Relaxed surfaces of Ag2Cs3 (C2/m)

Miller indices refer to the conventional cell with roughly a = 9.6 Å, b = 5.5 Å, c = 27.9 Å, beta = 93.3°. A slab's termination, or an adsorbate's site, needn't be the most stable one. Unless it was free, the lattice is the bulk crystal's, which may come from another functional.

A (001) slab (4 Ag and 6 Cs atoms), relaxed in PBEsol with the first 4 atoms held:
10
Lattice="5.4115 0 0 2.6225 4.7336 0 0 0 39.8428" pbc="T T F"
Cs 7.867 4.635 14.018
Cs 4.969 2.928 18.608
Cs 2.19 1.29 22.956
Cs 7.458 4.394 27.305
Cs 3.92 2.31 8.283
Ag 7.945 4.681 10.689
Ag 6.633 2.313 11.101
Ag 5.238 4.681 11.101
Ag 3.929 2.315 11.563
Cs 4.703 2.771 31.64

A (001) slab (4 Ag and 6 Cs atoms), relaxed in PBEsol:
10
Lattice="5.4115 0 0 2.6225 4.7336 0 0 0 40.0834" pbc="T T F"
Cs 1.532 0.903 8.248
Cs 6.799 4.006 12.552
Cs 3.921 2.31 17.135
Ag 7.902 4.656 19.63
Ag 6.592 2.289 20.042
Ag 5.196 4.657 20.042
Ag 3.886 2.29 20.453
Cs 7.867 4.635 22.948
Cs 4.989 2.939 27.531
Cs 2.221 1.309 31.835
